Relaxed structures from a DFT study of interstitial H near the interface of amorphous SiO2 on amorphous InGaZnO4 (model 2)

They can include metastable forms and reference structures, such as a clean host or a free molecule. Learned potentials proposed many of the starting structures, and made any amorphous part.

A periodic cell (Ga20HIn20O150Si35Zn20, charge -1), relaxed in r2SCAN:
246
Lattice="11 0 0 0 11 0 0 0 26.7144" pbc="T T T"
In 0.016 9.016 0.048
In 8.434 5.802 0.098
O 3.54 9.039 0.146
Zn 9.036 1.14 0.229
O 7.007 1.449 0.17
O 7.248 3.97 0.541
Zn 10.741 3.496 0.618
O 6.715 6.919 0.717
O 6.85 9.506 0.886
O 9.773 10.525 0.968
Zn 5.96 0.201 1.107
Ga 2.558 10.512 1.099
O 9.738 7.775 1.249
Zn 2.678 7.564 1.258
O 3.973 6.232 1.676
O 4.237 0.037 1.791
O 9.537 2.394 1.756
Zn 2.351 2.535 1.765
O 1.444 9.17 1.796
O 1.026 4.059 2.013
O 1.629 0.83 2.143
O 9.091 5.32 2.086
In 8.525 9.216 2.257
Zn 10.573 0.728 2.436
Zn 10.713 6.55 2.354
In 7.91 3.436 2.58
In 5.731 6.665 2.579
O 1.497 6.833 2.924
O 3.56 3.327 2.956
In 2.851 5.242 3.18
O 6.606 1.976 3.299
O 7.484 7.641 3.428
Ga 4.559 10.244 3.465
O 8.945 10.831 3.506
O 6.755 5.071 3.632
Ga 1.627 8.589 3.631
O 3.533 8.736 3.671
O 6.371 10.194 3.71
In 0.079 3.627 3.821
Ga 8.499 5.986 3.831
Zn 4.836 2.383 4.008
O 0.159 1.641 4.218
Zn 1.921 0.834 4.269
Ga 7.368 0.669 4.406
O 9.143 4.09 4.392
O 4.439 6.256 4.42
O 10.073 6.757 4.404
O 3.869 0.623 4.476
O 0.914 10.021 4.598
Zn 10.079 0.104 5.131
O 1.573 4.666 5.055
Zn 6.892 8.683 5.084
Ga 5.744 5.158 5.319
Ga 3.718 7.713 5.448
O 1.804 7.791 5.528
O 8.637 1.383 5.615
O 4.605 3.631 5.589
O 5.028 9.026 5.911
O 8.328 9.593 6.029
Ga 2.789 3.621 6.089
In 0.257 6.349 6.105
O 6.652 6.778 6.114
O 6.186 0.986 6.192
O 2.342 1.816 6.21
In 9.024 3.291 6.403
O 7.043 4.276 6.419
Ga 1.096 9.502 6.444
In 4.325 0.074 6.494
O 10.981 10.991 6.911
O 9.541 5.362 7.149
O 3.983 6.701 7.061
Zn 6.123 2.723 7.231
O 2.698 9.9 7.236
Zn 7.864 0.457 7.252
Ga 7.725 5.855 7.329
Ga 0.88 1.524 7.357
O 10.895 3.074 7.371
O 10.879 8.332 7.416
Zn 5.559 7.805 7.475
Ga 9.073 8.881 7.509
O 2.836 4.107 7.851
O 8.026 2.331 8.111
O 1.082 6.125 8.198
Ga 2.974 5.919 8.355
O 8.203 7.493 8.371
O 4.422 0.675 8.557
Zn 10.965 4.552 8.648
O 8.427 10.209 8.703
Zn 3.37 2.504 8.819
O 1.685 1.456 9.014
O 5.459 3.091 9.013
O 5.418 8.87 8.991
O 7.137 5.364 9.083
Ga 0.653 7.838 9.209
In 3.497 9.788 9.165
O 2.571 7.794 9.582
Ga 8.607 2.756 9.784
Ga 8.69 6.237 9.83
Ga 5.635 4.677 9.918
O 4.045 5.667 9.909
Zn 9.932 10.637 9.901
O 9.986 1.571 10.041
O 0.57 9.608 9.976
In 7.126 9.07 10.123
O 9.465 4.447 10.169
O 10.325 7.108 10.262
In 5.284 1.368 10.416
Ga 0.714 2.058 10.421
O 3.683 2.685 10.806
O 1.057 3.877 10.772
Ga 3.518 7.164 11.127
O 3.458 10.703 11.058
O 7.449 2.208 11.16
O 7.838 7.234 11.184
O 6.159 10.647 11.316
O 8.846 9.801 11.432
Ga 2.783 4.048 11.546
O 5.155 7.922 11.716
O 5.993 4.774 11.779
In 1.524 10.161 11.764
Zn 10.652 4.697 11.891
O 0.822 1.123 11.971
In 9.638 7.963 12.226
O 2.858 5.802 12.267
In 7.8 0.439 12.368
O 2.665 8.421 12.4
In 6.439 6.611 12.636
In 4.497 9.737 12.598
Zn 6.894 3.39 12.704
O 10.718 6.283 12.904
Zn 1.387 7.14 13.236
O 2.708 3.453 13.312
O 0.231 9.063 13.34
O 6.291 1.787 13.511
O 10.493 3.219 13.665
In 1.272 1.969 13.795
H 8.378 5.397 13.946
O 8.14 7.138 13.888
O 2.031 10.881 13.928
O 8.229 4.423 14.027
O 8.315 10.804 14.193
In 3.381 5.113 14.278
O 5.317 10.485 14.275
O 5.205 6.265 14.403
Si 0.895 9.942 14.571
Si 5.548 1 14.734
Si 9.494 3.65 14.851
O 4.115 1.685 15.111
O 2.115 6.559 15.105
O 10.765 10.914 15.201
Si 8.139 7.65 15.441
Si 9.226 10.421 15.42
O 8.722 2.465 15.632
O 9.226 8.811 15.649
O 1.67 2.636 15.681
Si 5.258 7.266 15.714
O 4.008 8.281 15.675
O 6.614 8.113 15.766
O 1.444 8.998 15.756
O 10.135 4.639 15.98
O 6.415 1.204 16.098
Si 3.18 2.498 16.121
Si 2.49 7.827 16.059
O 3.934 4.037 16.199
O 8.46 6.495 16.512
Si 7.897 1.489 16.648
O 8.717 0.111 16.79
O 5.079 6.279 16.988
Si 9.506 5.491 17.216
Si 4.801 4.756 17.421
O 3.179 1.92 17.617
O 2.477 7.531 17.636
O 6.193 4.014 17.664
O 7.823 2.1 18.141
O 10.572 6.285 18.141
O 8.694 4.563 18.245
O 0.755 0.79 18.393
Si 7.461 3.597 18.593
Si 2.044 1.768 18.749
O 3.903 4.687 18.738
O 1.442 3.193 19.224
Si 2.586 7.911 19.199
O 9.914 9.757 19.269
O 3.018 9.441 19.475
Si 10.878 0.053 19.56
Si 10.876 6.564 19.725
O 1.165 7.524 19.845
O 2.927 1.08 19.923
O 3.695 7.009 19.924
O 7.168 3.69 20.162
Si 3.868 5.436 20.179
O 9.939 1.135 20.341
O 0.13 5.129 20.458
O 9.708 7.426 20.462
Si 2.593 10.618 20.516
Si 1.279 3.988 20.631
Si 9.318 8.994 20.618
O 0.995 10.534 20.626
O 5.262 5.319 20.927
O 2.659 4.759 20.998
O 7.724 9.068 20.964
Si 6.457 4.381 21.439
Si 9.418 0.6 21.794
O 1.016 2.861 21.762
O 9.855 9.991 21.839
O 7.796 0.55 21.898
O 3.235 10.531 21.961
Si 7.264 10.024 22.229
O 5.798 3.192 22.296
O 7.442 5.331 22.252
O 5.673 9.885 22.323
O 10.069 1.538 22.929
Si 4.413 10.59 23.042
Si 0.504 2.267 23.175
O 8.783 7.391 23.326
O 9.707 5.009 23.392
O 4.889 1.059 23.496
Si 8.313 5.84 23.515
Si 5.29 2.601 23.686
O 7.882 9.738 23.704
O 1.409 1.203 24.016
O 3.936 3.342 24.227
O 0.535 3.481 24.219
O 1.008 5.998 24.287
O 3.843 9.839 24.334
Si 8.889 8.639 24.364
Si 10.84 4.894 24.512
O 6.466 2.832 24.781
O 3.293 7.285 24.843
O 10.342 9.107 24.804
O 7.617 5.598 24.919
Si 2.1 6.353 25.428
O 5.62 8.372 25.436
Si 4.025 8.635 25.384
Si 1.219 1.248 25.65
Si 3.465 3.497 25.766
O 8.178 8.167 25.768
O 2.757 4.931 25.971
O 10.274 4.903 26.046
O 10.794 1.819 26.163
O 1.549 10.786 26.245
O 2.387 2.33 26.266
Si 6.385 2.907 26.407
Si 6.766 8.274 26.543
O 1.33 7.15 26.597
O 4.773 3.155 26.701

A periodic cell (Ga20HIn20O150Si35Zn20, charge -1), relaxed in r2SCAN:
246
Lattice="11 0 0 0 11 0 0 0 26.7144" pbc="T T T"
O 7.001 1.464 0.132
In 8.425 5.837 0.126
In 0.001 9.014 0.055
O 3.506 9.042 0.137
Zn 9.027 1.133 0.231
O 7.245 3.979 0.523
Zn 10.713 3.501 0.616
O 6.709 6.957 0.736
O 6.806 9.538 0.91
O 9.752 10.514 0.983
Ga 2.546 10.508 1.104
Zn 5.968 0.27 1.162
Zn 2.656 7.553 1.246
O 9.711 7.748 1.234
Zn 2.336 2.525 1.746
O 3.952 6.229 1.672
O 4.227 0.029 1.797
O 9.523 2.385 1.772
O 1.43 9.159 1.802
O 1.008 4.044 2.009
O 1.608 0.824 2.149
O 9.072 5.303 2.104
In 8.492 9.193 2.256
Zn 10.685 6.539 2.369
Zn 10.545 0.704 2.453
In 7.875 3.42 2.568
In 5.709 6.655 2.583
O 3.572 3.323 2.902
O 1.474 6.816 2.928
O 6.576 1.916 3.247
In 2.832 5.22 3.17
O 7.468 7.62 3.445
Ga 4.535 10.23 3.465
O 8.916 10.793 3.524
O 6.727 5.041 3.626
Ga 1.606 8.568 3.637
O 3.511 8.724 3.691
O 6.34 10.162 3.747
In 0.035 3.591 3.797
Ga 8.47 5.956 3.849
Zn 4.811 2.361 3.978
O 0.13 1.611 4.238
Zn 1.883 0.799 4.268
Ga 7.337 0.645 4.41
O 9.108 4.054 4.404
O 4.421 6.235 4.412
O 10.051 6.73 4.413
O 3.83 0.613 4.468
O 0.882 9.991 4.611
O 1.552 4.606 5.047
Zn 6.879 8.663 5.108
Zn 10.046 0.067 5.155
Ga 5.714 5.123 5.318
Ga 3.704 7.691 5.45
O 1.782 7.765 5.54
O 8.6 1.341 5.627
O 4.57 3.594 5.564
O 5.005 9 5.954
Ga 2.763 3.559 6.088
In 0.256 6.28 6.078
O 6.651 6.738 6.102
O 8.307 9.56 6.091
O 6.147 0.958 6.191
O 2.323 1.754 6.274
In 9.007 3.237 6.418
O 7.014 4.23 6.42
In 4.269 0.069 6.487
Ga 1.069 9.465 6.456
O 10.948 10.95 6.939
O 3.985 6.647 7.033
O 9.53 5.301 7.148
Zn 6.099 2.68 7.246
Zn 7.809 0.384 7.265
Ga 7.714 5.806 7.32
O 2.66 9.884 7.259
Ga 0.847 1.472 7.417
O 10.86 3.017 7.435
Zn 5.565 7.746 7.477
O 10.87 8.323 7.484
Ga 9.041 8.845 7.583
O 2.826 4.039 7.853
O 7.998 2.26 8.124
O 1.102 6.058 8.131
Ga 2.976 5.852 8.313
O 8.204 7.411 8.383
O 4.401 0.63 8.562
Zn 10.915 4.539 8.67
Zn 3.3 2.435 8.838
O 8.335 10.139 8.774
O 5.388 3.055 9.003
O 5.4 8.725 9.049
O 1.602 1.377 9.111
O 7.091 5.314 9.071
Ga 0.67 7.729 9.169
In 3.547 9.719 9.151
O 2.528 7.819 9.587
Ga 8.527 2.695 9.81
O 4.054 5.717 9.846
Ga 8.646 6.146 9.823
Ga 5.578 4.641 9.903
Zn 9.755 10.659 9.999
O 9.923 1.547 10.17
O 9.382 4.365 10.192
O 10.402 6.82 10.155
In 6.998 8.976 10.303
In 5.223 1.348 10.431
O 0.22 9.355 10.35
Ga 0.651 2.051 10.517
O 3.613 2.664 10.815
O 0.974 3.87 10.85
O 3.478 10.637 11.036
O 7.306 2.143 11.12
Ga 3.629 7.126 11.128
O 7.982 7.184 11.241
O 6.044 10.628 11.364
O 8.661 9.818 11.536
Ga 2.705 3.983 11.612
O 5.864 4.749 11.74
O 5.3 7.849 11.85
In 9.934 8.163 11.827
In 1.585 10.191 11.751
Zn 10.521 4.775 11.907
O 0.854 1.147 12.102
O 2.859 5.759 12.243
O 2.711 8.332 12.331
In 7.6 0.434 12.479
Zn 6.877 3.393 12.648
In 6.703 6.406 12.713
In 4.429 9.685 12.73
O 10.619 6.452 12.902
Zn 1.406 7.133 13.239
O 2.637 3.447 13.395
O 0.349 9.098 13.378
O 6.199 1.862 13.548
O 8.038 4.696 13.571
O 10.365 3.546 13.653
H 9.341 6.823 13.8
O 2.454 10.62 13.807
O 8.972 0.726 13.909
In 0.991 2.164 13.874
O 8.464 7.295 14.048
In 3.474 5.127 14.22
O 5.595 10.491 14.238
O 5.323 6.227 14.376
Si 1.191 9.935 14.516
Si 9.159 4.098 14.611
Si 5.611 1.006 14.797
O 0.19 0.115 15.058
O 2.188 6.564 15.094
Si 9.554 10.986 15.178
O 4.16 1.569 15.262
O 9.047 9.464 15.342
O 8.37 3.015 15.521
Si 8.295 8.075 15.49
O 4.111 8.241 15.634
O 1.658 2.571 15.731
Si 5.373 7.233 15.67
O 6.691 8.141 15.671
O 9.778 5.12 15.754
O 1.551 9.011 15.793
O 6.59 1.167 16.101
Si 3.182 2.483 16.138
Si 2.591 7.816 16.062
O 3.927 4.038 16.152
Si 7.994 1.831 16.547
O 9.169 0.727 16.558
O 8.873 7.298 16.76
O 5.231 6.233 16.942
Si 9.412 5.83 17.169
Si 4.712 4.778 17.421
O 2.621 7.535 17.641
O 3.184 2.022 17.675
O 5.941 3.889 17.902
O 8.276 5.028 17.983
O 7.978 2.385 18.065
O 10.621 6.1 18.208
O 0.771 0.823 18.392
Si 7.415 3.799 18.574
O 3.675 4.909 18.63
Si 2.035 1.817 18.782
Si 2.619 7.947 19.205
O 9.896 9.795 19.237
O 1.409 3.225 19.271
Si 10.88 0.078 19.541
O 3.032 9.486 19.452
Si 10.906 6.557 19.748
O 1.161 7.566 19.768
O 2.912 1.117 19.955
O 3.671 7.075 20.049
Si 3.842 5.481 20.145
O 7.39 3.834 20.181
O 9.95 1.161 20.329
O 9.722 7.447 20.43
Si 2.587 10.64 20.514
O 0.192 5.187 20.58
Si 9.318 9.013 20.588
O 0.989 10.531 20.602
Si 1.309 4.008 20.687
O 5.313 5.269 20.698
O 7.724 9.073 20.941
O 2.724 4.734 21.029
Si 6.501 4.446 21.395
Si 9.411 0.617 21.77
O 1.037 2.869 21.798
O 9.85 10.008 21.811
O 7.787 0.563 21.851
O 3.221 10.521 21.962
O 5.824 3.255 22.243
Si 7.26 10.038 22.199
O 7.341 5.461 22.291
O 5.669 9.89 22.299
O 10.051 1.544 22.918
Si 4.42 10.614 23.02
Si 0.48 2.273 23.189
O 4.906 1.099 23.406
O 9.632 5.02 23.409
O 8.788 7.432 23.354
Si 8.267 5.9 23.544
Si 5.304 2.64 23.627
O 7.877 9.78 23.68
O 1.388 1.214 24.026
O 3.941 3.357 24.184
O 0.474 3.49 24.228
O 0.959 6.007 24.273
O 3.873 9.899 24.345
Si 8.873 8.693 24.376
Si 10.787 4.908 24.511
O 6.473 2.859 24.737
O 3.239 7.339 24.798
O 10.327 9.162 24.817
O 7.582 5.671 24.954
Si 2.072 6.374 25.392
O 5.588 8.365 25.445
Si 4 8.663 25.372
Si 1.211 1.259 25.659
Si 3.464 3.516 25.725
O 8.149 8.252 25.778
O 2.76 4.956 25.913
O 10.242 4.917 26.054
O 10.785 1.822 26.179
O 2.383 2.355 26.245
O 1.542 10.799 26.253
Si 6.387 2.926 26.366
O 1.31 7.151 26.582
Si 6.735 8.311 26.555
O 4.775 3.175 26.655

A periodic cell (Ga20HIn20O150Si35Zn20, charge -1), relaxed in r2SCAN:
246
Lattice="11 0 0 0 11 0 0 0 26.7144" pbc="T T T"
O 7.02 1.52 0.135
In 8.445 5.902 0.143
In 0.023 9.04 0.058
Zn 9.035 1.147 0.196
O 3.516 9.055 0.169
O 7.234 4.044 0.535
Zn 10.713 3.532 0.589
O 6.739 7.039 0.763
O 6.803 9.627 0.945
O 9.762 10.534 0.967
Ga 2.568 10.541 1.092
Zn 2.67 7.566 1.25
O 9.72 7.75 1.219
Zn 6.063 0.418 1.377
O 9.529 2.402 1.746
Zn 2.353 2.543 1.703
O 3.954 6.216 1.651
O 4.242 0.057 1.798
O 1.426 9.196 1.788
O 1.016 4.055 1.99
O 1.618 0.852 2.131
O 9.084 5.308 2.096
In 8.491 9.178 2.24
Zn 10.555 0.712 2.414
Zn 10.687 6.535 2.363
In 7.865 3.407 2.537
In 5.707 6.635 2.567
O 3.588 3.323 2.875
O 1.478 6.824 2.889
O 6.547 1.834 3.141
In 2.821 5.213 3.146
Ga 4.51 10.202 3.438
O 7.463 7.595 3.45
O 8.901 10.767 3.502
O 6.717 5.012 3.605
Ga 1.59 8.572 3.611
O 3.495 8.694 3.655
O 6.315 10.13 3.732
In 0.029 3.589 3.767
Ga 8.467 5.938 3.835
Zn 4.781 2.32 3.965
O 0.113 1.606 4.198
Zn 1.876 0.803 4.252
Ga 7.316 0.601 4.387
O 9.091 4.03 4.358
O 4.408 6.211 4.394
O 10.049 6.711 4.394
O 3.819 0.579 4.463
O 0.875 9.988 4.594
O 1.534 4.605 5.022
Zn 10.053 0.07 5.107
Zn 6.843 8.623 5.096
Ga 5.695 5.091 5.295
Ga 3.67 7.659 5.424
O 4.546 3.567 5.545
O 1.754 7.746 5.501
O 8.582 1.317 5.564
O 4.978 8.957 5.914
O 6.132 0.926 6.144
Ga 2.735 3.557 6.075
In 0.228 6.292 6.085
O 6.608 6.698 6.107
O 8.248 9.542 6.087
O 2.29 1.749 6.223
In 8.976 3.206 6.356
O 6.996 4.188 6.384
Ga 1.042 9.433 6.44
In 4.269 0.003 6.467
O 10.917 10.916 6.904
O 3.914 6.631 7.017
O 9.508 5.268 7.077
Zn 7.806 0.331 7.218
Zn 6.075 2.639 7.209
O 2.641 9.834 7.23
Ga 7.693 5.764 7.301
Ga 0.834 1.433 7.373
O 10.819 2.956 7.359
O 10.841 8.254 7.42
Zn 5.501 7.703 7.464
Ga 9.04 8.814 7.542
O 2.754 4.049 7.837
O 7.999 2.188 8.047
O 1.032 6.041 8.185
Ga 2.936 5.863 8.345
O 8.232 7.369 8.357
O 4.345 0.592 8.512
Zn 10.908 4.462 8.566
Zn 3.286 2.453 8.818
O 8.357 10.094 8.764
O 5.348 3.022 8.946
O 7.097 5.277 9.04
O 5.396 8.79 8.963
O 1.589 1.398 9.054
In 3.477 9.679 9.144
Ga 0.615 7.723 9.22
O 2.518 7.724 9.591
Ga 8.545 2.586 9.723
O 4.085 5.698 9.817
Ga 8.678 6.123 9.786
Ga 5.574 4.602 9.857
O 9.401 4.297 10.01
O 0.462 9.482 9.988
Zn 9.835 10.503 9.979
In 7.038 8.911 10.197
O 9.887 1.433 10.27
O 10.362 6.909 10.329
In 5.17 1.224 10.369
Ga 0.663 1.882 10.541
O 3.628 2.62 10.798
O 7.228 1.977 10.929
O 0.916 3.687 10.962
O 3.475 10.652 11.022
Ga 3.511 7.079 11.162
O 7.894 7.105 11.163
O 6.096 10.519 11.344
O 8.76 9.684 11.546
Ga 2.663 3.878 11.626
O 5.982 4.677 11.714
O 5.247 7.793 11.711
In 1.555 9.946 11.71
Zn 10.302 4.419 11.825
O 0.952 0.937 12.076
O 2.945 5.621 12.194
In 9.707 7.826 12.232
In 7.752 0.367 12.296
O 2.797 8.377 12.379
Zn 6.87 3.224 12.469
In 6.537 6.465 12.624
In 4.507 9.615 12.619
O 8.808 3.358 12.893
O 10.485 5.949 12.968
O 0.134 9.102 13.204
O 2.76 3.325 13.415
O 6.367 1.695 13.548
In 1.648 1.624 13.909
H 10.171 5.793 13.872
O 8.154 7.234 13.852
O 9.131 0.878 14.023
In 3.423 5.138 14.146
O 2.187 10.552 14.064
Si 9.338 2.579 14.192
O 10.905 2.843 14.339
O 5.474 10.395 14.278
O 5.32 6.077 14.385
Si 0.967 9.579 14.517
Si 5.629 0.906 14.774
O 8.626 9.481 15.019
O 4.148 1.502 15.184
Si 8.053 7.984 15.28
Si 9.448 10.817 15.295
O 0.022 10.597 15.395
O 8.443 2.877 15.52
O 3.852 7.906 15.528
O 1.28 8.346 15.5
Zn 0.734 4.167 15.72
O 2.204 5.848 15.687
Si 5.256 7.123 15.652
O 6.488 8.128 15.671
O 1.905 2.668 15.846
O 10.281 5.207 16.043
Si 2.411 7.408 16.133
O 6.501 1.185 16.151
O 4.242 3.906 16.214
Si 3.438 2.466 16.261
O 8.793 7.274 16.518
O 8.987 0.553 16.642
Si 7.931 1.786 16.627
O 5.256 6.231 16.995
Si 9.548 5.997 17.202
Si 4.842 4.761 17.482
O 2.489 7.643 17.721
O 3.349 1.891 17.753
O 6.102 3.985 18.043
O 8.473 5.089 18.029
O 8.051 2.433 18.092
O 10.571 6.573 18.325
O 0.865 0.828 18.446
Si 7.598 3.89 18.636
O 3.729 4.858 18.628
Si 2.148 1.801 18.839
O 1.521 3.244 19.238
Si 2.664 7.993 19.282
O 9.965 9.816 19.323
O 3.094 9.526 19.546
Si 10.941 0.111 19.599
Si 10.958 6.703 19.884
O 3.8 7.089 19.971
O 1.283 7.611 20.014
O 2.972 1.151 20.069
Si 3.91 5.494 20.119
O 7.572 3.916 20.249
O 9.991 1.221 20.326
O 0.213 5.206 20.49
Si 1.356 4.059 20.646
Si 2.631 10.667 20.61
O 5.378 5.246 20.665
O 9.826 7.544 20.69
Si 9.375 9.095 20.708
O 1.033 10.582 20.681
O 2.751 4.812 21.008
O 7.773 9.157 21.004
Si 6.584 4.494 21.41
O 7.796 0.661 21.85
Si 9.419 0.734 21.78
O 1.069 2.933 21.766
O 9.88 10.141 21.89
O 3.236 10.538 22.064
O 5.912 3.289 22.242
Si 7.286 10.138 22.24
O 7.331 5.561 22.327
O 5.699 9.955 22.337
O 10.043 1.695 22.905
Si 4.462 10.676 23.085
Si 0.5 2.366 23.169
O 4.948 1.168 23.423
O 9.642 5.133 23.409
O 8.753 7.543 23.387
Si 5.357 2.707 23.628
Si 8.27 6.001 23.57
O 7.904 9.914 23.726
O 1.389 1.284 23.995
O 3.986 3.43 24.159
O 0.504 3.585 24.2
O 0.972 6.093 24.256
Si 8.876 8.796 24.412
O 3.933 9.993 24.43
Si 10.802 4.993 24.504
O 6.516 2.933 24.742
O 3.254 7.416 24.782
O 10.349 9.225 24.828
O 7.6 5.753 24.983
Si 2.094 6.439 25.372
Si 4.025 8.713 25.403
O 5.606 8.395 25.471
Si 1.23 1.306 25.632
Si 3.486 3.576 25.697
O 8.159 8.368 25.816
O 2.782 5.017 25.876
O 10.262 4.972 26.047
O 10.798 1.861 26.148
O 2.394 2.418 26.209
O 1.581 10.854 26.23
Si 6.403 2.976 26.369
O 4.785 3.222 26.636
O 1.329 7.194 26.572
Si 6.742 8.402 26.591

A periodic cell (Ga20HIn20O150Si35Zn20, charge +1), relaxed in HSE06:
246
Lattice="11 0 0 0 11 0 0 0 26.7144" pbc="T T T"
In 8.351 5.676 0.046
O 6.96 1.394 0.134
In 0.005 9.032 0.071
O 3.541 9.056 0.124
Zn 9.018 1.138 0.204
O 7.235 3.885 0.532
Zn 10.719 3.498 0.613
O 6.737 6.857 0.741
Zn 5.876 0.079 0.909
O 6.822 9.422 0.914
O 9.754 10.546 0.986
Ga 2.555 10.524 1.095
Zn 2.694 7.571 1.222
O 9.797 7.852 1.353
Zn 2.348 2.581 1.72
O 3.992 6.27 1.73
O 4.24 0.016 1.794
O 9.513 2.388 1.758
O 1.479 9.174 1.811
O 0.99 4.079 2.026
O 1.642 0.861 2.144
O 9.06 5.326 2.066
Zn 10.739 6.521 2.32
In 8.523 9.227 2.262
Zn 10.567 0.745 2.419
In 7.914 3.43 2.59
In 5.762 6.658 2.599
O 3.494 3.345 3.009
O 1.509 6.831 2.958
In 2.875 5.277 3.209
O 6.615 2.035 3.397
O 7.481 7.646 3.466
Ga 4.563 10.272 3.473
O 8.936 10.808 3.54
Ga 1.637 8.591 3.631
O 6.777 5.08 3.663
In 0.097 3.617 3.824
Ga 8.513 5.989 3.807
O 3.53 8.773 3.751
O 6.355 10.197 3.79
Zn 4.817 2.415 4.024
Zn 1.919 0.808 4.22
O 0.176 1.643 4.239
Ga 7.374 0.669 4.402
O 9.171 4.048 4.385
O 4.464 6.274 4.443
O 10.084 6.702 4.428
O 3.855 0.638 4.494
O 0.923 10.002 4.621
Zn 10.102 0.112 5.137
O 1.546 4.652 5.106
Zn 6.885 8.691 5.124
Ga 5.761 5.161 5.343
Ga 3.717 7.73 5.464
O 8.619 1.329 5.647
O 4.588 3.671 5.614
O 1.782 7.783 5.57
O 5.027 9.02 5.994
Ga 2.787 3.633 6.136
In 0.262 6.338 6.11
O 8.298 9.559 6.144
O 6.659 6.737 6.186
O 6.155 0.975 6.256
O 2.386 1.823 6.315
In 9.017 3.231 6.383
O 7.068 4.238 6.426
In 4.293 0.091 6.506
Ga 1.101 9.479 6.47
O 10.998 10.969 6.923
O 9.574 5.292 7.112
O 3.939 6.702 7.054
Zn 7.831 0.372 7.269
Zn 6.144 2.702 7.254
Ga 7.766 5.795 7.349
O 2.694 9.909 7.274
Ga 0.896 1.484 7.399
O 10.851 2.987 7.407
Zn 5.542 7.748 7.499
O 10.891 8.343 7.509
Ga 9.075 8.848 7.6
O 2.785 4.133 7.898
O 8.036 2.268 8.13
O 1.037 6.109 8.225
Ga 2.941 5.958 8.368
O 8.323 7.373 8.399
O 4.417 0.625 8.592
Zn 10.946 4.511 8.585
O 8.358 10.116 8.809
Zn 3.315 2.516 8.858
O 5.398 3.087 8.998
O 1.64 1.446 9.092
O 7.181 5.29 9.095
O 5.416 8.713 9.087
In 3.561 9.716 9.157
Ga 0.641 7.805 9.281
O 2.555 7.776 9.57
Ga 8.57 2.698 9.802
O 4.129 5.752 9.826
Ga 5.637 4.668 9.904
Ga 8.718 6.188 9.866
Zn 9.8 10.618 10.034
O 0.41 9.536 10.136
O 9.938 1.539 10.213
O 9.462 4.389 10.17
In 7.034 8.999 10.287
In 5.266 1.368 10.39
O 10.391 7.008 10.427
Ga 0.683 1.999 10.521
O 3.69 2.668 10.844
O 1.03 3.8 10.899
O 3.478 10.596 11.038
O 7.323 2.164 11.098
Ga 3.697 7.094 11.118
O 7.888 7.178 11.201
O 6.074 10.655 11.301
O 8.685 9.792 11.551
Ga 2.739 3.931 11.668
O 5.906 4.778 11.739
In 1.578 10.133 11.73
Zn 10.508 4.54 11.912
O 5.295 7.864 11.88
O 0.897 1.098 12.1
In 9.638 8.04 12.231
O 2.948 5.713 12.258
O 2.727 8.305 12.255
In 7.589 0.438 12.451
Zn 6.864 3.396 12.656
In 4.418 9.668 12.703
In 6.675 6.434 12.76
O 10.791 6.225 12.998
Zn 1.568 7.096 13.19
O 0.31 8.954 13.316
O 2.611 3.425 13.436
O 6.173 1.844 13.51
O 8.083 4.667 13.542
O 10.341 3.425 13.632
O 8.244 7.492 13.836
O 2.382 10.491 13.777
O 8.918 0.7 13.892
In 1 2.073 13.884
H 10.537 6.034 13.914
O 5.572 10.479 14.17
In 3.473 5.063 14.284
O 5.279 6.19 14.399
Si 1.109 9.827 14.482
Si 9.143 4.01 14.597
Si 5.594 0.981 14.764
O 0.125 0.028 14.973
O 2.161 6.502 15.07
O 4.144 1.533 15.233
Si 9.492 10.947 15.159
O 8.981 9.438 15.314
Si 8.177 8.059 15.356
O 8.325 2.978 15.511
O 4.031 8.207 15.6
O 1.642 2.46 15.727
O 9.848 5.042 15.676
Si 5.301 7.209 15.694
O 6.603 8.123 15.733
O 1.446 8.905 15.754
O 6.577 1.112 16.056
Si 2.531 7.76 16.058
Si 3.163 2.405 16.152
O 3.873 3.979 16.166
O 9.155 0.707 16.531
Si 7.962 1.786 16.542
O 8.832 7.191 16.526
O 5.111 6.202 16.942
Si 9.404 5.794 17.072
Si 4.664 4.732 17.435
O 2.567 7.49 17.625
O 3.174 1.936 17.676
O 5.936 3.876 17.838
O 8.285 4.963 17.87
O 7.931 2.342 18.049
O 10.568 6.136 18.132
O 0.769 0.763 18.412
Si 7.401 3.783 18.524
O 3.66 4.826 18.66
Si 2.035 1.747 18.802
Si 2.586 7.899 19.195
O 9.89 9.758 19.244
O 1.421 3.163 19.268
O 3.001 9.434 19.437
Si 10.877 0.028 19.565
Si 10.863 6.523 19.694
O 1.134 7.506 19.748
O 2.916 1.052 19.968
O 3.653 7.03 20.015
O 7.362 3.864 20.122
Si 3.805 5.442 20.163
O 9.949 1.113 20.348
O 9.696 7.407 20.401
O 0.133 5.126 20.48
Si 2.581 10.575 20.521
Si 9.308 8.972 20.586
O 0.985 10.482 20.624
Si 1.268 3.976 20.659
O 5.261 5.232 20.742
O 2.656 4.731 21.031
O 7.721 9.032 20.95
Si 6.5 4.44 21.372
Si 9.418 0.567 21.787
O 0.992 2.862 21.791
O 9.844 9.956 21.817
O 7.8 0.515 21.889
O 3.224 10.434 21.962
O 7.368 5.467 22.224
Si 7.275 9.99 22.214
O 5.888 3.239 22.251
O 5.685 9.861 22.302
O 10.059 1.494 22.935
Si 4.433 10.586 22.999
Si 0.469 2.256 23.184
O 4.88 1.091 23.35
O 9.627 4.974 23.402
O 8.832 7.383 23.367
Si 8.269 5.864 23.502
Si 5.313 2.612 23.603
O 7.872 9.706 23.703
O 1.395 1.216 24.03
O 3.962 3.346 24.173
O 0.47 3.47 24.231
O 0.945 5.993 24.293
Si 8.889 8.638 24.386
O 3.941 9.896 24.36
Si 10.78 4.885 24.501
O 6.457 2.785 24.748
O 3.223 7.346 24.792
O 7.535 5.606 24.885
O 10.32 9.143 24.855
Si 2.07 6.371 25.389
Si 4.023 8.643 25.361
O 5.597 8.283 25.47
Si 1.216 1.272 25.654
Si 3.472 3.518 25.699
O 8.181 8.141 25.789
O 2.787 4.962 25.902
O 10.22 4.898 26.044
O 10.796 1.826 26.192
O 2.379 2.377 26.249
O 1.549 10.818 26.263
Si 6.356 2.854 26.365
Si 6.764 8.201 26.548
O 1.328 7.139 26.6
O 4.759 3.154 26.659
